Relaxed crystal structures

C3Se2Cl4 (P21/m), relaxed in r2SCAN+D4:
{"group": "P2_1/m", "cell": {"a": 5.384, "b": 8.598, "c": 8.412, "beta": 91.91}, "sites": [["C", "2e", 0.1183, 0.25, 0.3238], ["C", "4f", 0.0206, 0.1107, 0.265], ["Se", "4f", 0.2475, 0.6141, 0.8793], ["Cl", "2e", 0.3369, 0.25, 0.9052], ["Cl", "2e", 0.3543, 0.25, 0.4659], ["Cl", "4f", 0.1488, 0.5611, 0.3175]]}

SeCl4 (I-43m), relaxed in r2SCAN+D4:
{"group": "I-43m", "cell": {"a": 10.321}, "sites": [["Se", "8c", 0.1415, 0.1415, 0.1415], ["Cl", "8c", 0.8749, 0.8749, 0.8749], ["Cl", "24g", 0.1284, 0.1284, 0.3543]]}

SeOCl2 (P-1), relaxed in r2SCAN+D4:
{"group": "P-1", "cell": {"a": 4.489, "b": 5.565, "c": 8.371, "alpha": 76.02, "beta": 90.57, "gamma": 91.85}, "sites": [["Se", "2i", 0.1913, 0.9162, 0.1891], ["O", "2i", 0.8348, 0.9069, 0.163], ["Cl", "2i", 0.2494, 0.7679, 0.4537], ["Cl", "2i", 0.3022, 0.3146, 0.1789]]}

C2N4Se2 (C2/m), relaxed in r2SCAN+D4:
{"group": "C2/m", "cell": {"a": 7.706, "b": 9.969, "c": 3.853, "beta": 119.04}, "sites": [["C", "4i", 0.0961, 0, 0.0027], ["N", "8j", 0.1728, 0.1199, 0.0041], ["Se", "4g", 0, 0.2405, 0]]}

C2N4S2 (C2/m), relaxed in r2SCAN+D4:
{"group": "C2/m", "cell": {"a": 7.636, "b": 10.298, "c": 3.752, "beta": 120.69}, "sites": [["C", "4i", 0.0965, 0, 0.0084], ["N", "8j", 0.1685, 0.119, 0.0134], ["S", "4g", 0, 0.2176, 0]]}

SeBrCl3 (I-43m), relaxed in r2SCAN+D4:
{"group": "I-43m", "cell": {"a": 10.603}, "sites": [["Se", "8c", 0.142, 0.142, 0.142], ["Br", "8c", 0.8725, 0.8725, 0.8725], ["Cl", "24g", 0.1297, 0.1297, 0.3507]]}

SeICl3 (I-43m), relaxed in r2SCAN+D4:
{"group": "I-43m", "cell": {"a": 11.106}, "sites": [["Se", "8c", 0.1415, 0.1415, 0.1415], ["I", "8c", 0.8704, 0.8704, 0.8704], ["Cl", "24g", 0.1312, 0.1312, 0.3434]]}

CH3SeCl3 (C2/m), relaxed in r2SCAN+D4:
{"group": "C2/m", "cell": {"a": 10.785, "b": 10.096, "c": 6.368, "beta": 109.83}, "sites": [["Se", "4i", 0.1047, 0, 0.8114], ["Cl", "4g", 0, 0.1788, 0], ["Cl", "8j", 0.1821, 0.1621, 0.6452], ["C", "4i", 0.2577, 0, 0.087], ["H", "4i", 0.2189, 0, 0.2234], ["H", "8j", 0.3124, 0.0896, 1.0832]]}

SeBr3Cl (I-43m), relaxed in r2SCAN+D4:
{"group": "I-43m", "cell": {"a": 10.658}, "sites": [["Se", "8c", 0.1396, 0.1396, 0.1396], ["Cl", "8c", 0.8788, 0.8788, 0.8788], ["Br", "24g", 0.1263, 0.1263, 0.3617]]}

SeI3Cl (I-43m), relaxed in r2SCAN+D4:
{"group": "I-43m", "cell": {"a": 11.314}, "sites": [["Se", "8c", 0.1358, 0.1358, 0.1358], ["Cl", "8c", 0.8844, 0.8844, 0.8844], ["I", "24g", 0.1249, 0.1249, 0.3659]]}
